Relaxed surfaces of Ge15SnSi8 (P-42m)

Miller indices refer to the conventional cell with roughly a = 5.6 Å, c = 16.9 Å. A slab's termination, or an adsorbate's site, needn't be the most stable one. Unless it was free, the lattice is the bulk crystal's, which may come from another functional.

A (113) slab (60 Ge, 32 Si and 4 Sn atoms), relaxed in r2SCAN with the first 48 atoms held:
96
Lattice="7.9536 0 0 3.9768 20.658 0 0 0 24.9489" pbc="T T F"
Ge 1.973 1.112 10.438
Ge 5.981 1.112 10.438
Ge 3.977 4.58 10.39
Ge 1.898 7.925 10.387
Ge 6.055 7.925 10.387
Ge 7.954 4.518 10.477
Ge 3.977 11.625 10.458
Ge 6.019 14.949 10.484
Ge 9.888 14.949 10.484
Ge 3.977 18.395 10.467
Ge 7.954 18.377 10.492
Ge 7.954 11.521 10.605
Si 7.954 2.238 11.235
Si 1.988 5.668 11.225
Si 5.965 5.668 11.225
Ge 3.977 2.276 11.261
Sn 3.977 9.175 11.271
Ge 7.954 9.175 11.271
Si 5.965 12.682 11.316
Si 9.942 12.682 11.316
Ge 3.977 16.074 11.28
Si 7.954 16.112 11.307
Si 5.965 19.504 11.271
Si 9.942 19.504 11.271
Ge 7.954 2.283 13.637
Ge 2.078 5.628 13.633
Ge 5.875 5.628 13.633
Ge 3.977 2.221 13.724
Ge 7.954 9.328 13.704
Ge 5.912 12.652 13.731
Ge 9.995 12.652 13.731
Ge 3.977 16.081 13.739
Ge 7.954 16.098 13.714
Ge 5.981 19.473 13.685
Ge 9.927 19.473 13.685
Ge 3.977 9.224 13.851
Si 1.988 3.371 14.472
Si 5.965 3.371 14.472
Ge 3.977 6.878 14.517
Sn 7.954 6.878 14.517
Ge 7.954 13.777 14.526
Si 5.965 17.207 14.517
Si 9.942 17.207 14.517
Ge 3.977 20.637 14.508
Si 7.954 20.599 14.481
Si 5.965 10.385 14.562
Si 9.942 10.385 14.562
Si 3.977 13.815 14.553
Ge 7.954 13.892 6.724
Ge 7.954 6.872 6.75
Ge 2.061 10.106 6.802
Ge 5.892 10.106 6.802
Ge 3.977 20.599 6.766
Ge 1.957 3.332 7.515
Ge 5.997 3.332 7.515
Ge 5.848 17.104 7.616
Ge 10.059 17.104 7.616
Ge 7.954 20.652 7.648
Ge 3.977 6.857 7.734
Ge 3.977 13.642 7.776
Ge 7.954 4.699 7.949
Si 1.858 7.975 7.946
Si 6.095 7.975 7.946
Ge 3.977 11.234 7.95
Sn 7.954 11.485 7.898
Si 1.848 1.007 7.994
Si 6.105 1.007 7.994
Si 3.977 4.478 7.954
Si 6.089 14.78 8.046
Si 9.819 14.78 8.046
Ge 7.954 18.254 7.962
Si 3.977 18.509 8.029
Ge 1.907 3.407 16.875
Ge 6.046 3.407 16.875
Ge 5.973 17.29 16.944
Ge 9.934 17.29 16.944
Ge 7.954 20.431 16.931
Ge 3.977 6.76 17.032
Ge 5.982 10.407 16.995
Ge 9.925 10.407 16.995
Ge 3.977 13.595 17.026
Si 1.961 1.058 17.105
Si 5.993 1.058 17.105
Ge 7.954 13.622 17.069
Ge 3.977 20.357 17.088
Si 1.955 8.037 17.234
Si 5.998 8.037 17.234
Si 5.953 14.93 17.175
Si 9.954 14.93 17.175
Ge 7.954 6.679 17.278
Si 7.954 11.382 17.96
Si 3.977 18.145 18.037
Ge 7.954 4.342 18.245
Ge 3.977 11.354 18.19
Ge 7.954 18.241 18.171
Sn 3.977 4.392 18.379

A (113) slab (60 Ge, 32 Si and 4 Sn atoms), relaxed in r2SCAN with the first 48 atoms held:
96
Lattice="7.9536 0 0 3.9768 20.658 0 0 0 24.9489" pbc="T T F"
Ge 1.973 1.112 10.438
Ge 5.981 1.112 10.438
Ge 3.977 4.58 10.39
Ge 1.898 7.925 10.387
Ge 6.055 7.925 10.387
Ge 7.954 4.518 10.477
Ge 3.977 11.625 10.458
Ge 6.019 14.949 10.484
Ge 9.888 14.949 10.484
Ge 3.977 18.395 10.467
Ge 7.954 18.377 10.492
Ge 7.954 11.521 10.605
Si 7.954 2.238 11.235
Si 1.988 5.668 11.225
Si 5.965 5.668 11.225
Ge 3.977 2.276 11.261
Sn 3.977 9.175 11.271
Ge 7.954 9.175 11.271
Si 5.965 12.682 11.316
Si 9.942 12.682 11.316
Ge 3.977 16.074 11.28
Si 7.954 16.112 11.307
Si 5.965 19.504 11.271
Si 9.942 19.504 11.271
Ge 7.954 2.283 13.637
Ge 2.078 5.628 13.633
Ge 5.875 5.628 13.633
Ge 3.977 2.221 13.724
Ge 7.954 9.328 13.704
Ge 5.912 12.652 13.731
Ge 9.995 12.652 13.731
Ge 3.977 16.081 13.739
Ge 7.954 16.098 13.714
Ge 5.981 19.473 13.685
Ge 9.927 19.473 13.685
Ge 3.977 9.224 13.851
Si 1.988 3.371 14.472
Si 5.965 3.371 14.472
Ge 3.977 6.878 14.517
Sn 7.954 6.878 14.517
Ge 7.954 13.777 14.526
Si 5.965 17.207 14.517
Si 9.942 17.207 14.517
Ge 3.977 20.637 14.508
Si 7.954 20.599 14.481
Si 5.965 10.385 14.562
Si 9.942 10.385 14.562
Si 3.977 13.815 14.553
Ge 7.954 6.81 6.731
Ge 7.954 13.892 6.715
Ge 3.977 20.628 6.842
Ge 7.954 20.654 6.819
Ge 2.034 10.097 6.913
Ge 5.919 10.097 6.913
Ge 1.948 3.198 7.721
Ge 6.005 3.198 7.721
Ge 3.977 6.818 7.724
Ge 3.977 13.604 7.792
Ge 5.903 17.116 7.773
Ge 10.005 17.116 7.773
Si 3.977 4.434 7.946
Si 1.846 7.916 7.942
Si 6.108 7.916 7.942
Ge 3.977 11.182 7.934
Sn 7.954 11.487 7.888
Si 1.989 0.849 7.986
Si 5.965 0.849 7.986
Ge 7.954 4.642 7.963
Si 6.088 14.762 8.049
Si 9.819 14.762 8.049
Ge 7.954 18.43 7.961
Si 3.977 18.495 8.01
Ge 1.916 3.446 16.885
Ge 6.037 3.446 16.885
Ge 5.982 17.304 16.946
Ge 9.925 17.304 16.946
Ge 7.954 20.46 16.929
Ge 3.977 6.776 17.028
Ge 5.988 10.43 16.995
Ge 9.919 10.43 16.995
Ge 3.977 13.614 17.019
Si 1.965 1.099 17.104
Si 5.989 1.099 17.104
Ge 7.954 13.636 17.073
Ge 3.977 20.399 17.073
Si 1.953 8.057 17.212
Si 6.001 8.057 17.212
Si 5.957 14.944 17.171
Si 9.95 14.944 17.171
Ge 7.954 6.693 17.274
Si 7.954 11.399 17.987
Si 3.977 18.177 18
Ge 7.954 4.351 18.231
Ge 3.977 11.376 18.179
Ge 7.954 18.269 18.174
Sn 3.977 4.408 18.376

A (100) slab (30 Ge, 16 Si and 2 Sn atoms), relaxed in r2SCAN with the first 18 atoms held:
48
Lattice="5.624 0 0 0 16.8648 0 0 0 25.528" pbc="T T F"
Sn 2.812 0 11.294
Si 0 2.889 11.294
Si 2.812 5.684 11.294
Si 0 8.432 11.294
Si 2.812 11.181 11.294
Si 0 13.976 11.294
Ge 1.444 4.26 12.662
Ge 4.207 7.063 12.689
Ge 1.417 9.802 12.689
Ge 4.18 12.605 12.662
Ge 4.282 1.531 12.764
Ge 1.342 15.334 12.764
Ge 0 0 14.106
Si 2.812 2.889 14.106
Ge 0 5.638 14.106
Si 2.812 8.432 14.106
Ge 0 11.227 14.106
Si 2.812 13.976 14.106
Ge 2.315 15.978 6.984
Ge 0.45 5.267 8.319
Ge 0.526 10.805 8.315
Ge 0.35 16.513 8.327
Si 2.481 14.339 8.643
Si 2.113 3.635 9.112
Si 2.186 9.167 9.16
Ge 1.269 1.494 9.75
Ge 4.354 15.322 9.789
Ge 4.28 4.333 9.886
Ge 1.392 7.025 9.889
Ge 4.349 9.891 9.859
Ge 1.399 12.571 9.907
Ge 1.365 1.485 15.53
Ge 4.178 4.291 15.514
Ge 4.17 9.791 15.522
Ge 1.496 12.628 15.537
Ge 4.222 15.359 15.525
Ge 1.412 7.08 15.567
Si 5.53 2.853 16.906
Si 0.22 14.179 16.889
Si 2.794 5.609 16.952
Si 5.607 8.463 16.964
Si 2.806 11.201 16.968
Sn 2.36 16.372 17.188
Ge 3.3 2.007 17.72
Ge 5.009 12.03 17.732
Ge 3.625 7.603 18.098
Ge 1.676 3.86 18.364
Ge 1.04 10.216 18.42

A (102) slab (45 Ge, 24 Si and 3 Sn atoms), relaxed in r2SCAN with the first 30 atoms held:
72
Lattice="5.624 0 0 0 20.2716 0 0 0 28.3442" pbc="T T F"
Ge 0 6.22 11.431
Si 2.812 16.434 11.483
Ge 4.207 4.248 11.819
Ge 1.342 14.559 11.846
Si 0 2.334 12.22
Sn 2.812 12.47 12.22
Ge 4.207 0.421 12.621
Ge 1.342 10.381 12.593
Si 2.812 8.506 12.956
Ge 0 18.721 13.009
Ge 1.444 6.565 13.397
Ge 4.18 16.773 13.445
Si 2.812 4.621 13.745
Si 0 14.874 13.823
Ge 1.417 2.699 14.14
Ge 4.282 12.928 14.292
Si 2.812 0.774 14.559
Ge 0 10.91 14.559
Ge 4.282 8.892 14.827
Ge 1.417 19.121 14.978
Si 0 6.946 15.296
Si 2.812 17.199 15.374
Ge 4.18 5.047 15.673
Ge 1.444 15.255 15.722
Ge 0 3.099 16.11
Si 2.812 13.313 16.162
Ge 4.207 1.127 16.498
Ge 1.342 11.439 16.525
Sn 2.812 9.35 16.899
Si 0 19.485 16.899
Ge 4.784 7.938 7.295
Sn 2.16 16.871 7.471
Ge 4.04 3.637 7.709
Si 5.284 5.746 8.152
Ge 1.798 14.095 8.164
Ge 4.102 19.661 8.503
Ge 1.217 9.482 8.595
Ge 5.176 1.64 8.721
Si 2.36 11.763 8.666
Si 2.988 7.826 9.028
Si 0.114 17.855 9.08
Ge 1.598 5.864 9.485
Ge 4.054 16.061 9.473
Ge 5.558 14.108 9.82
Si 2.864 3.845 9.85
Ge 4.301 11.97 10.068
Ge 1.454 1.906 10.274
Si 0.018 10.046 10.632
Si 2.892 20.243 10.617
Ge 4.192 8.182 11.045
Ge 1.418 18.34 11.054
Ge 1.337 7.235 17.231
Ge 4.209 17.594 17.293
Si 2.82 5.403 17.631
Ge 0.133 15.669 17.805
Ge 1.362 3.546 18.122
Ge 4.272 13.691 18.129
Si 2.62 1.497 18.411
Si 0.08 11.78 18.534
Ge 1.259 19.806 18.886
Ge 4.566 9.711 18.956
Ge 0.186 7.603 19.329
Si 3.032 18.142 19.323
Si 5.1 3.823 19.644
Si 2.42 13.982 19.587
Ge 3.91 6.03 19.728
Ge 4.434 1.524 19.969
Ge 1.467 16.187 19.97
Si 2.562 9.826 20.123
Ge 1.383 11.994 20.572
Ge 4.927 19.427 20.663
Ge 2.024 7.619 21.064
